Relaxed structures from a DFT study of the coincidence interface of Mo(110) with Ti(0001)

They can include metastable forms and reference structures, such as a clean host or a free molecule. Learned potentials proposed many of the starting structures, and made any amorphous part.

A slab (Mo90Ti56), relaxed in r2SCAN with the first 29 atoms held:
146
Lattice="0 7.7175 0 -13.6428 0 0 0 0 33.3827" pbc="T T F"
Ti -8.291 3.053 13.395
Ti -9.329 5.986 13.387
Ti -7.268 0.128 13.464
Ti -10.35 1.197 13.476
Ti -13.25 1.733 13.494
Ti -2.463 1.993 13.483
Ti -5.329 2.304 13.491
Ti -11.328 4.028 13.504
Ti -0.557 4.403 13.486
Ti -3.414 4.653 13.479
Ti -6.286 5.035 13.49
Ti -12.299 6.763 13.511
Ti -1.512 7.059 13.486
Ti -4.371 7.329 13.48
Mo -0.627 0.632 15.728
Mo -8.83 0.687 15.738
Mo -3.367 0.729 15.718
Mo -9.736 3.237 15.75
Mo -1.538 3.235 15.718
Mo -4.283 3.332 15.725
Mo -13.357 5.752 15.739
Mo -2.453 5.841 15.715
Mo -7.922 5.858 15.745
Mo -5.194 5.922 15.739
Mo -11.559 0.609 15.791
Mo -6.092 0.771 15.769
Mo -12.451 3.169 15.758
Mo -7.002 3.317 15.771
Mo -10.647 5.783 15.778
Ti -2.858 0.353 6.6
Ti -5.782 0.863 6.625
Ti -0.892 2.585 6.628
Ti -3.83 3.098 6.592
Ti -6.755 3.614 6.619
Ti -12.595 4.798 6.635
Ti -1.879 5.326 6.619
Ti -4.802 5.838 6.612
Ti -7.737 6.379 6.623
Ti -13.573 7.552 6.634
Ti -8.699 1.435 6.662
Ti -11.612 2.035 6.665
Ti -9.649 4.21 6.713
Ti -10.619 6.985 6.707
Ti -7.373 0.343 8.79
Ti -10.313 1.003 8.842
Ti -13.232 1.523 8.796
Ti -2.502 2.037 8.758
Ti -5.402 2.556 8.763
Ti -8.32 3.112 8.825
Ti -11.309 3.75 8.816
Ti -0.558 4.278 8.785
Ti -3.471 4.768 8.767
Ti -6.399 5.311 8.765
Ti -9.309 5.924 8.85
Ti -12.274 6.494 8.801
Ti -1.536 7.019 8.77
Ti -4.434 7.517 8.769
Ti -2.88 0.362 11.157
Ti -5.757 0.798 11.158
Ti -8.659 1.294 11.213
Ti -11.679 2.095 11.213
Ti -0.953 2.636 11.169
Ti -3.841 3.064 11.161
Ti -6.681 3.527 11.162
Ti -9.694 4.129 11.202
Ti -12.636 4.869 11.204
Ti -1.918 5.367 11.162
Ti -4.8 5.784 11.159
Ti -7.639 6.257 11.187
Ti -10.716 6.998 11.208
Ti -13.621 7.614 11.187
Mo -13.367 1.96 17.947
Mo -5.189 1.994 17.944
Mo -2.456 1.977 17.925
Mo -0.633 4.535 17.934
Mo -3.367 4.557 17.925
Mo -4.278 7.134 17.933
Mo -1.545 7.114 17.928
Mo -10.627 1.951 17.983
Mo -7.92 1.992 17.993
Mo -11.539 4.521 17.968
Mo -8.823 4.55 18.002
Mo -6.103 4.572 17.953
Mo -12.455 7.099 17.96
Mo -9.723 7.106 18
Mo -7.014 7.144 17.972
Mo -11.555 0.686 20.193
Mo -8.819 0.689 20.199
Mo -6.086 0.692 20.186
Mo -3.363 0.695 20.169
Mo -0.64 0.683 20.173
Mo -12.463 3.254 20.185
Mo -9.733 3.263 20.2
Mo -6.994 3.262 20.193
Mo -4.272 3.271 20.172
Mo -1.549 3.259 20.169
Mo -13.372 5.825 20.178
Mo -10.645 5.834 20.199
Mo -7.905 5.833 20.197
Mo -5.179 5.842 20.177
Mo -2.456 5.836 20.167
Mo -13.372 1.976 22.417
Mo -10.641 1.975 22.428
Mo -7.909 1.976 22.427
Mo -5.179 1.976 22.418
Mo -2.454 1.976 22.41
Mo -11.552 4.548 22.426
Mo -8.82 4.548 22.427
Mo -6.089 4.549 22.423
Mo -3.362 4.548 22.411
Mo -0.638 4.549 22.413
Mo -12.462 7.121 22.422
Mo -9.73 7.12 22.428
Mo -6.999 7.121 22.426
Mo -4.27 7.121 22.413
Mo -1.546 7.121 22.411
Mo -11.553 0.691 24.663
Mo -8.82 0.689 24.668
Mo -6.089 0.688 24.662
Mo -3.363 0.689 24.655
Mo -0.637 0.69 24.656
Mo -12.463 3.264 24.661
Mo -9.732 3.262 24.667
Mo -6.998 3.261 24.664
Mo -4.271 3.261 24.657
Mo -1.546 3.262 24.655
Mo -13.372 5.836 24.659
Mo -10.643 5.835 24.665
Mo -7.909 5.834 24.667
Mo -5.18 5.833 24.659
Mo -2.454 5.834 24.654
Mo -13.373 1.977 26.786
Mo -10.642 1.978 26.787
Mo -7.909 1.974 26.787
Mo -5.18 1.974 26.785
Mo -2.453 1.976 26.784
Mo -8.821 4.548 26.787
Mo -6.089 4.546 26.786
Mo -3.361 4.548 26.784
Mo -0.639 4.55 26.785
Mo -11.553 4.55 26.787
Mo -12.463 7.123 26.786
Mo -9.731 7.123 26.787
Mo -6.998 7.118 26.787
Mo -4.269 7.12 26.784
Mo -1.547 7.122 26.784

A slab (Mo90Ti56, net moment 15.3 μB), relaxed in r2SCAN with the first 29 atoms held:
146
Lattice="0 7.7175 0 -13.6428 0 0 0 0 33.3827" pbc="T T F"
Ti -8.291 3.053 13.395
Ti -9.329 5.986 13.387
Ti -7.268 0.128 13.464
Ti -10.35 1.197 13.476
Ti -13.25 1.733 13.494
Ti -2.463 1.993 13.483
Ti -5.329 2.304 13.491
Ti -11.328 4.028 13.504
Ti -0.557 4.403 13.486
Ti -3.414 4.653 13.479
Ti -6.286 5.035 13.49
Ti -12.299 6.763 13.511
Ti -1.512 7.059 13.486
Ti -4.371 7.329 13.48
Mo -0.627 0.632 15.728
Mo -8.83 0.687 15.738
Mo -3.367 0.729 15.718
Mo -9.736 3.237 15.75
Mo -1.538 3.235 15.718
Mo -4.283 3.332 15.725
Mo -13.357 5.752 15.739
Mo -2.453 5.841 15.715
Mo -7.922 5.858 15.745
Mo -5.194 5.922 15.739
Mo -11.559 0.609 15.791
Mo -6.092 0.771 15.769
Mo -12.451 3.169 15.758
Mo -7.002 3.317 15.771
Mo -10.647 5.783 15.778
Ti -2.859 0.355 6.561
Ti -5.784 0.869 6.574
Ti -8.707 1.438 6.611
Ti -11.618 2.022 6.615
Ti -0.898 2.574 6.584
Ti -3.827 3.101 6.556
Ti -6.756 3.623 6.579
Ti -9.668 4.206 6.641
Ti -12.599 4.787 6.599
Ti -1.88 5.322 6.573
Ti -4.806 5.843 6.565
Ti -7.735 6.385 6.589
Ti -10.639 6.975 6.641
Ti -13.57 7.543 6.591
Ti -7.373 0.354 8.776
Ti -10.31 0.984 8.819
Ti -13.232 1.519 8.787
Ti -2.503 2.038 8.753
Ti -5.407 2.558 8.751
Ti -8.333 3.118 8.801
Ti -11.3 3.737 8.802
Ti -0.563 4.271 8.775
Ti -3.477 4.775 8.757
Ti -6.396 5.316 8.756
Ti -9.315 5.914 8.822
Ti -12.269 6.487 8.793
Ti -1.536 7.017 8.759
Ti -4.443 7.522 8.756
Ti -2.876 0.361 11.161
Ti -5.755 0.801 11.16
Ti -8.66 1.306 11.211
Ti -11.669 2.092 11.215
Ti -0.949 2.638 11.176
Ti -3.841 3.068 11.164
Ti -6.685 3.532 11.161
Ti -9.69 4.137 11.203
Ti -12.631 4.868 11.208
Ti -1.914 5.366 11.168
Ti -4.8 5.788 11.162
Ti -7.644 6.265 11.185
Ti -10.706 6.999 11.21
Ti -13.618 7.615 11.193
Mo -13.367 1.959 17.947
Mo -5.189 1.994 17.944
Mo -2.457 1.977 17.925
Mo -0.634 4.535 17.934
Mo -3.368 4.557 17.926
Mo -4.278 7.134 17.934
Mo -1.545 7.113 17.928
Mo -10.627 1.951 17.983
Mo -7.921 1.992 17.994
Mo -11.54 4.521 17.968
Mo -8.823 4.549 18.003
Mo -6.103 4.573 17.953
Mo -12.456 7.098 17.96
Mo -9.723 7.105 18
Mo -7.014 7.144 17.972
Mo -11.556 0.686 20.194
Mo -8.82 0.689 20.199
Mo -6.087 0.692 20.186
Mo -3.364 0.695 20.169
Mo -0.64 0.683 20.173
Mo -12.464 3.254 20.185
Mo -9.733 3.263 20.2
Mo -6.995 3.262 20.194
Mo -4.272 3.271 20.172
Mo -1.549 3.26 20.169
Mo -13.373 5.824 20.179
Mo -10.646 5.835 20.199
Mo -7.906 5.833 20.198
Mo -5.18 5.842 20.177
Mo -2.456 5.836 20.168
Mo -13.373 1.976 22.417
Mo -10.642 1.975 22.429
Mo -7.91 1.976 22.427
Mo -5.18 1.976 22.418
Mo -2.454 1.976 22.411
Mo -11.553 4.547 22.426
Mo -8.82 4.548 22.428
Mo -6.09 4.548 22.423
Mo -3.362 4.548 22.411
Mo -0.639 4.548 22.413
Mo -12.463 7.12 22.422
Mo -9.731 7.12 22.428
Mo -7 7.122 22.426
Mo -4.271 7.121 22.414
Mo -1.547 7.121 22.411
Mo -11.554 0.69 24.664
Mo -8.821 0.689 24.668
Mo -6.088 0.688 24.662
Mo -3.364 0.689 24.655
Mo -0.638 0.69 24.657
Mo -12.463 3.263 24.661
Mo -9.732 3.262 24.668
Mo -6.999 3.261 24.665
Mo -4.272 3.261 24.657
Mo -1.547 3.262 24.655
Mo -13.372 5.835 24.659
Mo -10.643 5.835 24.666
Mo -7.91 5.834 24.667
Mo -5.18 5.832 24.66
Mo -2.455 5.834 24.655
Mo -13.374 1.976 26.787
Mo -10.644 1.978 26.788
Mo -7.912 1.974 26.787
Mo -5.18 1.973 26.786
Mo -2.454 1.974 26.784
Mo -11.554 4.549 26.789
Mo -8.821 4.549 26.788
Mo -6.089 4.546 26.786
Mo -3.362 4.548 26.785
Mo -0.638 4.548 26.784
Mo -12.462 7.122 26.786
Mo -9.732 7.122 26.788
Mo -6.999 7.117 26.788
Mo -4.271 7.12 26.786
Mo -1.548 7.122 26.785

A slab (Mo90Ti56), relaxed in r2SCAN with the first 29 atoms held:
146
Lattice="0 7.7175 0 -13.6428 0 0 0 0 33.4494" pbc="T T F"
Ti -7.268 0.128 15.744
Ti -8.291 3.053 15.674
Ti -9.329 5.986 15.667
Ti -10.35 1.197 15.755
Ti -13.25 1.733 15.773
Ti -2.463 1.993 15.763
Ti -5.329 2.304 15.771
Ti -11.328 4.028 15.783
Ti -0.557 4.403 15.765
Ti -3.414 4.653 15.759
Ti -6.286 5.035 15.769
Ti -12.299 6.763 15.79
Ti -1.512 7.059 15.766
Ti -4.371 7.329 15.759
Mo -0.627 0.632 18.007
Mo -8.83 0.687 18.017
Mo -3.367 0.729 17.998
Mo -6.092 0.771 18.049
Mo -12.451 3.169 18.038
Mo -9.736 3.237 18.029
Mo -1.538 3.235 17.998
Mo -4.283 3.332 18.004
Mo -13.357 5.752 18.019
Mo -2.453 5.841 17.995
Mo -7.922 5.858 18.025
Mo -5.194 5.922 18.019
Mo -11.559 0.609 18.07
Mo -7.002 3.317 18.05
Mo -10.647 5.783 18.057
Mo -7.313 1.683 6.427
Mo -13.058 1.763 6.525
Mo -4.815 1.848 6.648
Mo -0.275 4.29 6.557
Mo -5.69 4.381 6.613
Mo -1.063 6.783 6.633
Mo -6.564 6.922 6.578
Mo -10.216 1.629 6.724
Mo -1.935 1.619 6.679
Mo -8.294 4.099 6.651
Mo -2.903 4.269 6.731
Mo -3.9 6.934 6.73
Mo -12.13 7.034 6.727
Mo -11.219 4.442 6.816
Mo -9.223 6.614 6.752
Ti -8.643 1.206 8.617
Ti -11.685 2.003 8.728
Ti -6.721 3.32 8.742
Ti -0.098 0.099 8.814
Ti -2.938 0.414 8.815
Ti -5.786 0.661 8.754
Ti -0.994 2.809 8.778
Ti -3.87 3.084 8.811
Ti -9.715 4.102 8.815
Ti -12.793 5.043 8.774
Ti -1.996 5.462 8.821
Ti -4.832 5.725 8.79
Ti -7.697 6.048 8.778
Ti -10.643 6.894 8.853
Ti -7.369 0.274 11.066
Ti -10.322 1.046 11.13
Ti -2.467 1.991 11.125
Ti -5.369 2.43 11.117
Ti -8.34 3.068 11.115
Ti -11.36 3.827 11.139
Ti -6.347 5.184 11.102
Ti -1.531 7.005 11.147
Ti -13.251 1.609 11.151
Ti -0.578 4.321 11.167
Ti -3.446 4.708 11.161
Ti -9.333 5.903 11.194
Ti -12.299 6.597 11.151
Ti -4.424 7.42 11.15
Ti -2.893 0.362 13.434
Ti -5.779 0.776 13.42
Ti -8.656 1.281 13.423
Ti -11.683 2.115 13.446
Ti -0.965 2.654 13.446
Ti -3.85 3.052 13.436
Ti -6.703 3.51 13.41
Ti -9.696 4.11 13.434
Ti -4.809 5.764 13.44
Ti -7.633 6.252 13.424
Ti -12.632 4.898 13.461
Ti -1.928 5.381 13.453
Ti -10.727 7.02 13.451
Ti -13.636 7.638 13.461
Mo -13.367 1.961 20.223
Mo -5.191 1.991 20.219
Mo -2.456 1.976 20.2
Mo -11.539 4.524 20.243
Mo -0.633 4.535 20.209
Mo -6.105 4.569 20.228
Mo -3.368 4.555 20.2
Mo -12.455 7.101 20.236
Mo -7.015 7.142 20.246
Mo -4.279 7.131 20.208
Mo -1.546 7.113 20.203
Mo -10.627 1.953 20.258
Mo -7.921 1.99 20.267
Mo -8.823 4.55 20.276
Mo -9.723 7.107 20.274
Mo -3.363 0.693 22.445
Mo -0.64 0.683 22.449
Mo -4.272 3.268 22.448
Mo -1.549 3.259 22.445
Mo -2.455 5.835 22.443
Mo -11.555 0.686 22.47
Mo -8.819 0.689 22.474
Mo -6.087 0.691 22.462
Mo -12.463 3.255 22.461
Mo -9.733 3.263 22.476
Mo -6.995 3.261 22.469
Mo -13.373 5.825 22.454
Mo -10.646 5.834 22.475
Mo -7.905 5.832 22.473
Mo -5.18 5.839 22.453
Mo -13.373 1.975 24.7
Mo -10.641 1.974 24.713
Mo -7.91 1.975 24.711
Mo -5.18 1.974 24.7
Mo -2.454 1.974 24.691
Mo -11.552 4.547 24.71
Mo -8.82 4.547 24.711
Mo -6.09 4.548 24.705
Mo -3.362 4.547 24.692
Mo -0.639 4.547 24.695
Mo -12.463 7.12 24.705
Mo -9.731 7.119 24.712
Mo -7 7.12 24.709
Mo -4.27 7.119 24.695
Mo -1.547 7.119 24.692
Mo -11.554 0.692 26.826
Mo -8.82 0.688 26.831
Mo -6.087 0.684 26.824
Mo -3.364 0.686 26.816
Mo -0.638 0.691 26.818
Mo -12.464 3.266 26.823
Mo -9.732 3.262 26.831
Mo -6.997 3.258 26.827
Mo -4.271 3.256 26.817
Mo -1.547 3.261 26.817
Mo -13.374 5.838 26.82
Mo -10.643 5.836 26.828
Mo -7.908 5.832 26.829
Mo -5.179 5.828 26.82
Mo -2.455 5.832 26.816
